Relaxed surfaces of GeHf3N2 (P63/mmc)

Miller indices refer to the conventional cell with roughly a = 3.2 Å, c = 18.9 Å. A slab's termination, or an adsorbate's site, needn't be the most stable one. Unless it was free, the lattice is the bulk crystal's, which may come from another functional.

A (10-10) slab (8 Ge, 24 Hf and 16 N atoms), relaxed in r2SCAN with the first 24 atoms held:
48
Lattice="3.1819 0 0 0 19.0342 0 0 0 28.7779" pbc="T T F"
N 1.591 1.282 12.093
N 1.591 8.235 12.093
Hf 1.591 12.143 12.093
Hf 1.591 16.408 12.093
Hf 0 0 13.011
Ge 0 4.759 13.011
Hf 0 9.517 13.011
Ge 0 14.276 13.011
Hf 1.591 2.626 13.93
Hf 1.591 6.891 13.93
N 1.591 10.799 13.93
N 1.591 17.753 13.93
N 0 1.282 14.848
N 0 8.235 14.848
Hf 0 12.143 14.848
Hf 0 16.408 14.848
Hf 1.591 0 15.767
Ge 1.591 4.759 15.767
Hf 1.591 9.517 15.767
Ge 1.591 14.276 15.767
Hf 0 2.626 16.685
Hf 0 6.891 16.685
N 0 10.799 16.685
N 0 17.753 16.685
Ge 0 4.759 7.658
Hf 1.591 2.631 8.589
Hf 1.591 6.886 8.589
N 0 1.238 9.271
N 0 8.279 9.271
Hf 1.591 0.08 10.323
Ge 1.591 4.759 10.287
Hf 1.591 9.437 10.323
N 0 10.834 11.123
N 0 17.717 11.123
Hf 0 2.621 11.211
Hf 0 6.896 11.211
Hf 1.591 12.138 17.567
Hf 1.591 16.413 17.567
N 1.591 1.317 17.655
N 1.591 8.2 17.655
Hf 0 9.597 18.455
Ge 0 14.276 18.491
Hf 0 18.954 18.455
N 1.591 10.755 19.506
N 1.591 17.796 19.506
Hf 0 12.148 20.189
Hf 0 16.403 20.189
Ge 1.591 14.276 21.12

A (10-10) slab with GeHfN6 beyond the crystal's formula (18 Ge, 52 Hf and 40 N atoms), relaxed in r2SCAN:
110
Lattice="6.3638 0 0 0 19.0342 0 0 0 27.8594" pbc="T T F"
N 3.183 1.178 7.744
N 6.363 1.178 7.744
N 3.183 8.339 7.744
N 6.363 8.339 7.744
Hf 1.591 0.112 8.438
Hf 1.591 9.405 8.438
Hf 4.773 0.104 8.451
Ge 1.591 4.759 8.492
Ge 4.773 4.759 8.479
Hf 4.773 9.413 8.451
Ge 1.591 14.276 8.743
Hf 3.184 2.615 9.193
Hf 6.362 2.615 9.193
Hf 3.184 6.902 9.193
Hf 6.362 6.902 9.193
N 3.194 10.819 9.359
N 6.352 10.819 9.359
N 3.194 17.733 9.359
N 6.352 17.733 9.359
N 1.591 1.326 10.202
N 4.773 1.324 10.203
N 1.591 8.191 10.202
N 4.773 8.193 10.203
Hf 1.591 12.01 10.18
Hf 1.591 16.541 10.18
Hf 4.773 12.033 10.253
Hf 4.773 16.518 10.253
Ge 3.214 14.276 10.88
Ge 6.331 14.276 10.88
Ge 3.188 4.759 11.142
Ge 6.358 4.759 11.142
Hf 0.002 0.047 11.2
Hf 3.18 0.047 11.2
Hf 0.002 9.47 11.2
Hf 3.18 9.47 11.2
Hf 1.591 2.624 12.095
Hf 4.773 2.627 12.098
Hf 1.591 6.893 12.095
Hf 4.773 6.891 12.098
N 1.591 10.816 12.082
N 4.773 10.818 12.061
N 1.591 17.735 12.082
N 4.773 17.733 12.061
N 0.002 1.317 13.044
N 3.18 1.317 13.044
N 0.002 8.2 13.044
N 3.18 8.2 13.044
Hf 0.004 12.201 12.986
Hf 3.178 12.201 12.986
Hf 0.004 16.35 12.986
Hf 3.178 16.35 12.986
Hf 1.591 0 13.93
Hf 4.773 0 13.93
Hf 1.591 9.517 13.93
Hf 4.773 9.517 13.93
Ge 1.591 14.276 13.905
Ge 4.773 14.276 13.893
Ge 1.591 4.759 13.955
Ge 4.773 4.759 13.967
N 0.002 10.834 14.816
N 3.18 10.834 14.816
N 0.002 17.717 14.816
N 3.18 17.717 14.816
Hf 0.004 2.684 14.873
Hf 3.178 2.684 14.873
Hf 0.004 6.833 14.873
Hf 3.178 6.833 14.873
N 1.591 1.299 15.777
N 4.773 1.301 15.798
N 1.591 8.218 15.777
N 4.773 8.216 15.798
Hf 1.591 12.141 15.764
Hf 4.773 12.144 15.761
Hf 1.591 16.41 15.764
Hf 4.773 16.408 15.761
Hf 0.002 9.564 16.659
Hf 3.18 9.564 16.659
Ge 3.188 14.276 16.717
Ge 6.358 14.276 16.717
Hf 0.002 18.987 16.659
Hf 3.18 18.987 16.659
Ge 3.214 4.759 16.979
Ge 6.331 4.759 16.979
Hf 4.773 2.516 17.607
Hf 4.773 7.001 17.607
Hf 1.591 2.493 17.68
Hf 1.591 7.024 17.68
N 1.591 10.843 17.657
N 4.773 10.841 17.657
N 1.591 17.708 17.657
N 4.773 17.71 17.657
N 3.194 1.302 18.5
N 6.352 1.302 18.5
N 3.194 8.216 18.5
N 6.352 8.216 18.5
Hf 3.184 12.132 18.667
Hf 6.362 12.132 18.667
Hf 3.184 16.419 18.667
Hf 6.362 16.419 18.667
Ge 1.591 4.759 19.116
Hf 1.591 9.629 19.422
Hf 4.773 9.621 19.408
Ge 1.591 14.276 19.367
Ge 4.773 14.276 19.38
Hf 1.591 18.922 19.422
Hf 4.773 18.93 19.408
N 3.183 10.696 20.116
N 6.363 10.696 20.116
N 3.183 17.856 20.116
N 6.363 17.856 20.116

A (10-10) slab with Hf2N4 beyond the crystal's formula (8 Ge, 26 Hf and 20 N atoms), relaxed in r2SCAN:
54
Lattice="3.1819 0 0 0 19.0342 0 0 0 27.8594" pbc="T T F"
N 0 1.098 7.75
N 0 8.42 7.75
Hf 1.591 0.025 8.466
Ge 1.591 4.759 8.503
Hf 1.591 9.492 8.466
Hf 0 2.566 9.165
Hf 0 6.951 9.165
N 0 10.914 9.37
N 0 17.637 9.37
N 1.591 1.27 10.194
N 1.591 8.247 10.194
Hf 1.591 12.105 10.298
Hf 1.591 16.447 10.298
Ge 0 14.276 10.924
Ge 0 4.759 11.111
Hf 0 9.522 11.202
Hf 0 19.029 11.202
Hf 1.591 2.604 12.053
Hf 1.591 6.913 12.053
N 1.591 10.859 12.087
N 1.591 17.692 12.087
N 0 1.297 13.008
N 0 8.22 13.008
Hf 0 12.21 13.055
Hf 0 16.341 13.055
Hf 1.591 0 13.93
Ge 1.591 4.759 13.894
Hf 1.591 9.517 13.93
Ge 1.591 14.276 13.966
Hf 0 2.693 14.804
Hf 0 6.824 14.804
N 0 10.814 14.852
N 0 17.737 14.852
N 1.591 1.342 15.773
N 1.591 8.175 15.773
Hf 1.591 12.121 15.806
Hf 1.591 16.43 15.806
Hf 0 0.005 16.657
Hf 0 9.512 16.657
Ge 0 14.276 16.748
Ge 0 4.759 16.936
Hf 1.591 2.587 17.562
Hf 1.591 6.93 17.562
N 1.591 10.787 17.665
N 1.591 17.764 17.665
N 0 1.397 18.489
N 0 8.12 18.489
Hf 0 12.083 18.694
Hf 0 16.468 18.694
Hf 1.591 9.542 19.393
Ge 1.591 14.276 19.356
Hf 1.591 19.009 19.393
N 0 10.615 20.109
N 0 17.937 20.109

A (10-10) slab with N2 beyond the crystal's formula (8 Ge, 24 Hf and 18 N atoms), relaxed in r2SCAN:
50
Lattice="3.1819 0 0 0 19.0342 0 0 0 27.8594" pbc="T T F"
N 0 8.391 7.737
Hf 1.591 9.447 8.448
Ge 1.591 4.7 8.466
Hf 0 6.908 9.167
N 0 10.894 9.374
Hf 0 2.674 9.485
N 0 17.502 9.61
N 1.591 1.329 10.196
N 1.591 8.229 10.18
Hf 1.591 12.083 10.282
Hf 1.591 16.461 10.257
Hf 0 0.031 11.007
Ge 0 14.227 11.007
Ge 0 4.797 11.156
Hf 0 9.476 11.189
Hf 1.591 2.622 12.146
Hf 1.591 6.929 12.066
N 1.591 10.843 12.057
N 1.591 17.703 12.062
N 0 1.239 12.983
N 0 8.227 13.015
Hf 0 12.18 13.056
Hf 0 16.353 13.065
Hf 1.591 0 13.93
Ge 1.591 4.777 13.918
Hf 1.591 9.517 13.93
Ge 1.591 14.257 13.941
Hf 0 2.682 14.795
Hf 0 6.854 14.803
N 0 10.807 14.845
N 0 17.795 14.876
Hf 1.591 16.412 15.713
N 1.591 1.332 15.798
N 1.591 8.192 15.802
Hf 1.591 12.105 15.794
Hf 0 9.558 16.67
Ge 0 14.237 16.703
Ge 0 4.807 16.852
Hf 0 19.003 16.852
Hf 1.591 2.573 17.603
Hf 1.591 6.951 17.577
N 1.591 10.805 17.679
N 1.591 17.705 17.663
N 0 1.533 18.249
Hf 0 16.36 18.374
N 0 8.14 18.486
Hf 0 12.126 18.693
Hf 1.591 9.588 19.411
Ge 1.591 14.334 19.394
N 0 10.643 20.122

A (10-10) slab with Ge3HfN4 beyond the crystal's formula (20 Ge, 52 Hf and 38 N atoms), relaxed in r2SCAN:
110
Lattice="6.3638 0 0 0 19.0342 0 0 0 27.8594" pbc="T T F"
N 3.182 1.198 7.672
N 0 8.293 7.734
N 3.182 8.286 7.727
Ge 1.551 4.746 8.421
Ge 4.813 4.746 8.421
Hf 1.594 9.346 8.422
Hf 4.77 9.346 8.422
Hf 1.621 0.163 8.47
Hf 4.743 0.163 8.47
Ge 1.575 14.283 8.728
Ge 4.788 14.283 8.728
Hf 3.182 2.67 9.15
Hf 3.182 6.848 9.191
Hf 0 6.867 9.204
N 0 17.804 9.316
N 3.182 17.86 9.343
Hf 0 2.67 9.387
N 0 10.762 9.354
N 3.182 10.764 9.35
Hf 1.591 11.975 10.147
Hf 4.773 11.975 10.147
N 1.614 1.371 10.237
N 4.75 1.371 10.237
N 1.596 8.153 10.196
N 4.768 8.153 10.196
Hf 1.582 16.585 10.155
Hf 4.782 16.585 10.155
Ge 0 14.28 10.936
Ge 3.182 14.275 10.919
Ge 0 4.754 11.141
Ge 3.182 4.755 11.116
Hf 0 0.107 11.187
Hf 3.182 0.096 11.194
Hf 0 9.422 11.199
Hf 3.182 9.421 11.198
Hf 1.592 2.641 12.133
Hf 4.771 2.641 12.133
Hf 1.592 6.873 12.118
Hf 4.772 6.873 12.118
N 1.591 10.788 12.056
N 4.773 10.788 12.056
N 1.592 17.772 12.067
N 4.772 17.772 12.067
Hf 0 12.182 12.947
Hf 3.182 12.185 12.945
Hf 0 16.365 12.93
Hf 3.182 16.357 12.943
N 0 1.318 13.086
N 3.182 1.332 13.07
N 0 8.184 13.065
N 3.182 8.189 13.067
Hf 1.591 0 13.93
Hf 4.773 0 13.93
Hf 1.591 9.517 13.93
Hf 4.773 9.517 13.93
Ge 1.587 14.273 13.868
Ge 4.776 14.273 13.868
Ge 1.594 4.761 13.991
Ge 4.769 4.761 13.991
N 0 10.845 14.793
N 3.182 10.85 14.794
N 0 17.702 14.789
N 3.182 17.716 14.773
Hf 0 2.677 14.916
Hf 3.182 2.669 14.93
Hf 0 6.849 14.915
Hf 3.182 6.853 14.913
Hf 1.59 12.161 15.741
Hf 4.774 12.161 15.741
Hf 1.59 16.393 15.726
Hf 4.774 16.393 15.726
N 1.59 1.262 15.792
N 4.773 1.262 15.792
N 1.591 8.246 15.803
N 4.772 8.246 15.803
Hf 0 9.613 16.661
Hf 3.182 9.612 16.66
Ge 0 14.279 16.744
Ge 3.182 14.28 16.718
Hf 0 18.938 16.665
Hf 3.182 18.928 16.672
Ge 0 4.759 16.94
Ge 3.182 4.754 16.923
N 1.568 17.664 17.623
N 4.796 17.664 17.623
Hf 1.6 2.449 17.704
Hf 4.764 2.449 17.704
Hf 1.591 7.06 17.712
Hf 4.773 7.06 17.712
N 1.586 10.881 17.663
N 4.778 10.881 17.663
N 0 1.175 18.516
N 3.182 1.23 18.544
N 0 8.271 18.509
N 3.182 8.272 18.505
Hf 3.182 16.364 18.473
Hf 0 12.186 18.668
Hf 3.182 12.167 18.655
Hf 0 16.364 18.709
Ge 1.607 4.752 19.131
Ge 4.757 4.752 19.131
Hf 1.588 9.688 19.437
Hf 4.776 9.688 19.437
Ge 1.631 14.288 19.438
Ge 4.733 14.288 19.438
Hf 1.561 18.872 19.39
Hf 4.803 18.872 19.39
N 0 10.748 20.132
N 3.182 10.742 20.125
N 0 17.836 20.187

A (10-10) slab with GeHfN4 beyond the crystal's formula (18 Ge, 52 Hf and 38 N atoms), relaxed in r2SCAN:
108
Lattice="6.3638 0 0 0 19.0342 0 0 0 27.8594" pbc="T T F"
N 3.18 1.149 7.677
N 3.183 8.339 7.734
N 6.363 8.338 7.741
Ge 1.568 4.751 8.443
Ge 4.79 4.751 8.433
Hf 1.592 9.395 8.434
Hf 4.771 9.404 8.448
Hf 1.619 0.113 8.475
Hf 4.74 0.106 8.488
Ge 1.579 14.285 8.744
Hf 3.181 2.636 9.134
Hf 3.183 6.887 9.18
Hf 6.362 6.892 9.184
N 6.351 17.752 9.328
Hf 6.361 2.655 9.369
N 3.195 10.817 9.363
N 6.353 10.814 9.365
N 3.188 17.808 9.357
N 1.61 1.341 10.228
N 4.75 1.34 10.231
N 1.594 8.185 10.196
N 4.77 8.186 10.198
Hf 1.591 12.009 10.176
Hf 1.581 16.554 10.183
Hf 4.775 12.028 10.253
Hf 4.78 16.535 10.253
Ge 3.221 14.28 10.862
Ge 6.327 14.28 10.879
Ge 3.192 4.757 11.098
Ge 6.363 4.753 11.127
Hf 0.001 0.079 11.187
Hf 3.177 0.07 11.193
Hf 0.004 9.456 11.2
Hf 3.179 9.456 11.2
Hf 1.592 2.627 12.106
Hf 4.769 2.627 12.11
Hf 1.592 6.889 12.094
Hf 4.772 6.888 12.096
N 1.591 10.813 12.075
N 4.773 10.813 12.054
N 1.59 17.749 12.083
N 4.772 17.747 12.061
N 0.002 8.192 13.045
N 3.181 8.199 13.046
Hf 0.004 12.199 12.986
Hf 3.178 12.203 12.984
Hf 0.004 16.349 12.971
Hf 3.178 16.341 12.986
N 0.002 1.309 13.067
N 3.179 1.324 13.053
Hf 1.591 0 13.93
Hf 4.773 0 13.93
Hf 1.591 9.517 13.93
Hf 4.773 9.517 13.93
Ge 1.585 14.274 13.898
Ge 4.777 14.274 13.89
Ge 1.597 4.76 13.962
Ge 4.769 4.76 13.969
N 0.001 10.836 14.813
N 3.18 10.842 14.814
N 0.002 17.71 14.806
N 3.18 17.725 14.793
Hf 0.004 2.693 14.873
Hf 3.178 2.685 14.889
Hf 0.004 6.831 14.875
Hf 3.177 6.835 14.873
Hf 4.777 16.407 15.75
N 1.591 1.285 15.776
N 4.774 1.287 15.798
N 1.591 8.221 15.784
N 4.773 8.221 15.806
Hf 1.59 12.146 15.766
Hf 4.773 12.146 15.763
Hf 1.59 16.407 15.753
Hf 0.003 9.579 16.66
Hf 3.178 9.578 16.66
Ge 3.183 14.281 16.732
Hf 0.004 18.964 16.666
Hf 3.181 18.955 16.673
Ge 6.354 14.278 16.761
Ge 3.219 4.754 16.981
Ge 6.324 4.754 16.998
Hf 4.766 2.499 17.607
Hf 4.771 7.006 17.607
N 1.572 17.694 17.631
N 4.795 17.694 17.628
Hf 1.601 2.48 17.676
Hf 1.591 7.025 17.683
N 1.588 10.849 17.664
N 4.776 10.848 17.662
N 6.357 1.226 18.503
N 3.195 1.282 18.532
N 3.192 8.22 18.495
N 6.351 8.217 18.496
Hf 3.185 16.379 18.49
Hf 3.184 12.142 18.676
Hf 6.363 12.148 18.68
Hf 0.001 16.398 18.725
Ge 1.603 4.749 19.115
Hf 1.589 9.639 19.425
Hf 4.775 9.63 19.411
Ge 1.614 14.284 19.417
Ge 4.756 14.284 19.427
Hf 1.563 18.921 19.384
Hf 4.806 18.928 19.371
N 3.183 10.696 20.118
N 6.363 10.695 20.125
N 0.002 17.885 20.183

A (10-10) slab with Ge3HfN4 beyond the crystal's formula (20 Ge, 52 Hf and 38 N atoms), relaxed in r2SCAN:
110
Lattice="3.1819 0 0 0 38.0684 0 0 0 27.8594" pbc="T T F"
N 0 8.287 7.743
N 0 20.245 7.736
N 0 27.322 7.72
Hf 1.591 9.346 8.442
Hf 1.591 19.182 8.428
Hf 1.591 28.387 8.405
Hf 1.591 0.145 8.536
Ge 1.591 4.729 8.477
Ge 1.591 23.787 8.464
Ge 1.591 14.255 8.746
Ge 1.591 33.332 8.699
Hf 0 6.86 9.208
Hf 0 21.668 9.206
Hf 0 25.907 9.2
Hf 0 2.646 9.292
N 0 29.808 9.319
N 0 36.889 9.301
N 0 10.75 9.379
N 0 17.771 9.354
Hf 1.591 31.02 10.115
Hf 1.591 35.629 10.137
N 1.591 8.145 10.209
Hf 1.591 11.961 10.177
Hf 1.591 16.562 10.16
N 1.591 20.383 10.201
N 1.591 27.2 10.186
N 1.591 1.384 10.294
Ge 0 33.317 10.892
Ge 0 14.262 10.955
Ge 0 4.738 11.137
Ge 0 23.793 11.143
Hf 0 0.097 11.19
Hf 0 9.406 11.22
Hf 0 19.109 11.201
Hf 0 28.482 11.179
N 1.591 29.843 12.035
Hf 1.591 2.641 12.147
Hf 1.591 6.859 12.126
N 1.591 10.771 12.082
N 1.591 17.753 12.068
Hf 1.591 21.671 12.114
Hf 1.591 25.922 12.106
N 1.591 36.808 12.076
Hf 0 31.228 12.922
Hf 0 35.397 12.916
Hf 0 12.172 12.97
Hf 0 16.361 12.957
N 0 27.242 13.045
N 0 1.328 13.083
N 0 8.167 13.088
N 0 20.359 13.061
Ge 1.591 33.311 13.847
Hf 1.591 0 13.93
Hf 1.591 9.498 13.948
Ge 1.591 14.269 13.887
Hf 1.591 19.034 13.93
Hf 1.591 28.57 13.911
Ge 1.591 4.758 14.012
Ge 1.591 23.8 13.972
N 0 10.826 14.815
N 0 17.709 14.798
N 0 29.902 14.771
N 0 36.74 14.776
Hf 0 2.672 14.944
Hf 0 6.841 14.937
Hf 0 21.708 14.903
Hf 0 25.896 14.889
Hf 1.591 16.398 15.746
Hf 1.591 31.21 15.733
Hf 1.591 35.428 15.713
N 1.591 1.26 15.784
N 1.591 8.226 15.824
Hf 1.591 12.147 15.754
N 1.591 20.315 15.792
N 1.591 27.298 15.777
Hf 0 28.662 16.639
Hf 0 9.587 16.681
Ge 0 14.276 16.716
Hf 0 18.959 16.659
Ge 0 33.33 16.722
Hf 0 37.972 16.669
Ge 0 23.806 16.905
Ge 0 4.751 16.967
N 1.591 36.685 17.565
Hf 1.591 2.44 17.723
Hf 1.591 7.048 17.744
N 1.591 10.869 17.673
N 1.591 17.686 17.658
Hf 1.591 21.506 17.7
Hf 1.591 26.107 17.682
N 1.591 29.923 17.651
N 0 8.261 18.54
N 0 20.297 18.505
N 0 27.319 18.481
N 0 1.179 18.559
Hf 0 35.423 18.567
Hf 0 12.162 18.66
Hf 0 16.4 18.654
Hf 0 31.209 18.652
Ge 1.591 23.813 19.113
Ge 1.591 4.737 19.16
Hf 1.591 37.923 19.324
Ge 1.591 14.282 19.395
Hf 1.591 18.886 19.431
Hf 1.591 28.723 19.418
Ge 1.591 33.339 19.383
Hf 1.591 9.681 19.454
N 0 10.747 20.139
N 0 17.823 20.123
N 0 29.782 20.116

A (10-10) slab with Hf4N6 beyond the crystal's formula (16 Ge, 52 Hf and 38 N atoms), relaxed in r2SCAN:
106
Lattice="6.3638 0 0 0 19.0342 0 0 0 27.8594" pbc="T T F"
N 3.182 1.057 7.675
N 0 8.416 7.746
N 3.182 8.43 7.739
Hf 1.621 0.019 8.492
Hf 4.742 0.019 8.492
Ge 1.613 4.758 8.459
Ge 4.751 4.758 8.459
Hf 1.59 9.486 8.46
Hf 4.774 9.486 8.46
Hf 3.182 2.569 9.102
Hf 0 6.935 9.152
Hf 3.182 6.957 9.162
Hf 0 2.627 9.34
N 0 17.654 9.342
N 0 10.912 9.373
N 3.182 10.913 9.376
N 3.182 17.715 9.368
N 1.608 1.282 10.209
N 4.756 1.282 10.209
N 1.59 8.246 10.188
N 4.774 8.246 10.188
Hf 1.591 12.102 10.296
Hf 4.773 12.102 10.296
Hf 1.583 16.464 10.295
Hf 4.781 16.464 10.295
Ge 0 14.282 10.92
Ge 3.182 14.284 10.887
Ge 3.182 4.758 11.045
Ge 0 4.749 11.103
Hf 0 0.033 11.185
Hf 3.182 0.022 11.191
Hf 0 9.511 11.201
Hf 3.182 9.511 11.202
Hf 1.596 2.603 12.058
Hf 4.768 2.603 12.058
Hf 1.593 6.911 12.051
Hf 4.771 6.911 12.051
N 1.591 10.857 12.081
N 4.773 10.857 12.081
N 1.59 17.705 12.085
N 4.774 17.705 12.085
N 0 1.291 13.031
N 3.182 1.304 13.019
N 0 8.211 13.009
N 3.182 8.219 13.012
Hf 0 16.341 13.046
Hf 0 12.213 13.056
Hf 3.182 12.215 13.053
Hf 3.182 16.331 13.058
Hf 1.591 0 13.93
Hf 4.773 0 13.93
Ge 1.596 4.757 13.891
Ge 4.768 4.757 13.891
Hf 1.591 9.517 13.93
Hf 4.773 9.517 13.93
Ge 1.586 14.277 13.969
Ge 4.778 14.277 13.969
Hf 0 2.704 14.801
Hf 3.182 2.693 14.813
Hf 0 6.819 14.807
Hf 3.182 6.822 14.804
N 0 10.815 14.848
N 0 17.73 14.84
N 3.182 17.743 14.828
N 3.182 10.824 14.85
N 1.592 1.329 15.775
N 4.772 1.329 15.775
N 1.591 8.178 15.779
N 4.773 8.178 15.779
Hf 1.589 12.123 15.809
Hf 4.775 12.123 15.809
Hf 1.586 16.431 15.802
Hf 4.778 16.431 15.802
Hf 0 9.523 16.657
Hf 3.182 9.524 16.659
Hf 0 19.012 16.669
Hf 3.182 19.001 16.675
Ge 0 14.277 16.814
Ge 3.182 14.285 16.757
Ge 3.182 4.753 16.939
Ge 0 4.75 16.972
Hf 1.599 2.57 17.564
Hf 4.765 2.57 17.564
Hf 1.591 6.932 17.563
Hf 4.772 6.932 17.563
N 1.592 10.788 17.671
N 4.772 10.788 17.671
N 1.574 17.752 17.65
N 4.79 17.752 17.65
N 0 1.32 18.491
N 3.182 1.38 18.517
N 0 8.121 18.483
N 3.182 8.122 18.486
Hf 3.182 16.407 18.52
Hf 0 12.077 18.698
Hf 3.182 12.099 18.707
Hf 0 16.465 18.758
Hf 1.592 9.548 19.399
Hf 4.772 9.548 19.399
Ge 1.569 14.276 19.401
Ge 4.795 14.276 19.401
Hf 1.561 19.015 19.367
Hf 4.803 19.015 19.367
N 0 10.604 20.121
N 3.182 10.618 20.113
N 0 17.977 20.185

A (10-10) slab with Ge4Hf2N4 beyond the crystal's formula (18 Ge, 44 Hf and 32 N atoms), relaxed in r2SCAN:
94
Lattice="6.3638 0 0 0 19.0342 0 0 0 26.0224" pbc="T T F"
Ge 0 4.759 7.536
Ge 3.182 4.759 7.529
Ge 0 14.276 7.792
Hf 1.592 2.775 8.614
Hf 4.771 2.775 8.614
Hf 1.592 6.742 8.614
Hf 4.771 6.742 8.614
N 1.615 10.84 8.62
N 4.749 10.84 8.62
N 1.615 17.711 8.62
N 4.749 17.711 8.62
Hf 0 11.921 9.12
Hf 0 16.631 9.12
Hf 3.182 11.947 9.184
Hf 3.182 16.604 9.184
N 0 1.456 9.339
N 3.182 1.456 9.335
N 0 8.061 9.339
N 3.182 8.061 9.335
Ge 1.608 14.276 9.918
Ge 4.755 14.276 9.918
Hf 1.593 0.122 10.109
Hf 4.771 0.122 10.109
Hf 1.593 9.395 10.109
Hf 4.771 9.395 10.109
Ge 1.59 4.759 10.425
Ge 4.774 4.759 10.425
N 0 10.768 11.108
N 3.182 10.79 11.079
N 0 17.783 11.108
N 3.182 17.761 11.079
Hf 0 2.663 11.341
Hf 3.182 2.662 11.339
Hf 0 6.854 11.341
Hf 3.182 6.855 11.339
Hf 1.59 12.149 11.995
Hf 4.774 12.149 11.995
Hf 1.59 16.402 11.995
Hf 4.774 16.402 11.995
N 1.587 1.284 12.139
N 4.777 1.284 12.139
N 1.587 8.233 12.139
N 4.777 8.233 12.139
Ge 0 14.276 12.771
Ge 3.182 14.276 12.809
Hf 0 0 13.011
Hf 3.182 0 13.011
Hf 0 9.517 13.011
Hf 3.182 9.517 13.011
Ge 3.182 4.759 13.213
Ge 0 4.759 13.251
N 1.587 10.801 13.883
N 4.777 10.801 13.883
N 1.587 17.75 13.883
N 4.777 17.75 13.883
Hf 1.59 2.632 14.028
Hf 4.774 2.632 14.028
Hf 1.59 6.885 14.028
Hf 4.774 6.885 14.028
Hf 0 12.18 14.682
Hf 3.182 12.179 14.683
Hf 0 16.372 14.682
Hf 3.182 16.372 14.683
N 0 1.251 14.914
N 3.182 1.273 14.944
N 3.182 8.244 14.944
N 0 8.266 14.914
Ge 1.59 14.276 15.597
Ge 4.774 14.276 15.597
Hf 1.593 9.639 15.913
Hf 4.771 9.639 15.913
Hf 1.593 18.912 15.913
Hf 4.771 18.912 15.913
Ge 1.608 4.759 16.104
Ge 4.755 4.759 16.104
N 0 10.973 16.684
N 3.182 10.973 16.688
N 0 17.578 16.684
N 3.182 17.578 16.688
Hf 3.182 2.43 16.839
Hf 3.182 7.087 16.839
Hf 0 2.404 16.902
Hf 0 7.113 16.902
N 1.615 1.323 17.403
N 4.749 1.323 17.403
N 1.615 8.194 17.403
N 4.749 8.194 17.403
Hf 1.592 12.292 17.408
Hf 4.771 12.292 17.408
Hf 1.592 16.259 17.408
Hf 4.771 16.259 17.408
Ge 0 4.759 18.23
Ge 0 14.276 18.487
Ge 3.182 14.276 18.493

A (10-10) slab with Ge3HfN2 beyond the crystal's formula (20 Ge, 52 Hf and 36 N atoms), relaxed in r2SCAN:
108
Lattice="6.3638 0 0 0 19.0342 0 0 0 27.8594" pbc="T T F"
N 0 1.218 7.669
N 0 8.299 7.669
Ge 1.682 4.759 8.389
Ge 4.682 4.759 8.389
Hf 1.558 0.181 8.471
Hf 4.806 0.181 8.471
Hf 1.558 9.336 8.471
Hf 4.806 9.336 8.471
Ge 1.614 14.276 8.727
Ge 4.75 14.276 8.727
Hf 0 2.707 9.137
Hf 0 6.81 9.137
N 0 10.678 9.338
N 3.182 10.734 9.312
N 3.182 17.818 9.312
N 0 17.873 9.338
Hf 3.182 2.684 9.39
Hf 3.182 6.833 9.39
Hf 1.601 11.962 10.146
Hf 4.763 11.962 10.146
Hf 1.601 16.589 10.146
Hf 4.763 16.589 10.146
N 1.565 1.38 10.235
N 4.798 1.38 10.235
N 1.565 8.137 10.235
N 4.798 8.137 10.235
Ge 0 14.276 10.898
Ge 3.182 14.276 10.927
Ge 0 4.759 11.1
Hf 0 0.102 11.193
Hf 3.182 0.114 11.189
Ge 3.182 4.759 11.178
Hf 0 9.415 11.193
Hf 3.182 9.404 11.189
Hf 1.587 2.64 12.134
Hf 4.777 2.64 12.134
Hf 1.587 6.877 12.134
Hf 4.777 6.877 12.134
N 1.59 10.774 12.061
N 4.774 10.774 12.061
N 1.59 17.777 12.061
N 4.774 17.777 12.061
Hf 0 12.191 12.93
Hf 3.182 12.183 12.917
Hf 0 16.36 12.93
Hf 3.182 16.368 12.917
N 0 1.332 13.077
N 3.182 1.326 13.091
N 0 8.185 13.077
N 3.182 8.191 13.091
Hf 1.591 0 13.93
Hf 4.773 0 13.93
Hf 1.591 9.517 13.93
Hf 4.773 9.517 13.93
Ge 1.594 14.276 13.854
Ge 4.77 14.276 13.854
Ge 1.588 4.759 14.005
Ge 4.776 4.759 14.005
N 0 10.843 14.769
N 3.182 10.849 14.782
N 0 17.709 14.769
N 3.182 17.702 14.782
Hf 0 2.666 14.942
Hf 3.182 2.674 14.929
Hf 3.182 6.843 14.929
Hf 0 6.851 14.942
Hf 1.595 12.157 15.725
Hf 4.769 12.157 15.725
Hf 1.595 16.395 15.725
Hf 4.769 16.395 15.725
N 1.592 1.257 15.798
N 4.772 1.257 15.798
N 1.592 8.26 15.798
N 4.772 8.26 15.798
Hf 0 9.631 16.671
Hf 3.182 9.619 16.666
Ge 0 14.276 16.681
Hf 0 18.921 16.671
Hf 3.182 18.932 16.666
Ge 3.182 14.276 16.759
Ge 0 4.759 16.932
Ge 3.182 4.759 16.961
N 1.617 10.897 17.625
N 4.747 10.897 17.625
N 1.617 17.654 17.625
N 4.747 17.654 17.625
Hf 1.581 2.445 17.713
Hf 4.783 2.445 17.713
Hf 1.581 7.072 17.713
Hf 4.783 7.072 17.713
N 0 1.217 18.548
N 3.182 1.161 18.522
N 0 8.3 18.548
N 3.182 8.356 18.522
Hf 0 12.201 18.47
Hf 0 16.35 18.47
Hf 3.182 12.224 18.723
Hf 3.182 16.327 18.723
Ge 1.568 4.759 19.132
Ge 4.796 4.759 19.132
Hf 1.624 9.698 19.389
Hf 4.739 9.698 19.389
Hf 1.624 18.853 19.389
Hf 4.739 18.853 19.389
Ge 1.5 14.276 19.471
Ge 4.864 14.276 19.471
N 3.182 10.735 20.19
N 3.182 17.816 20.19
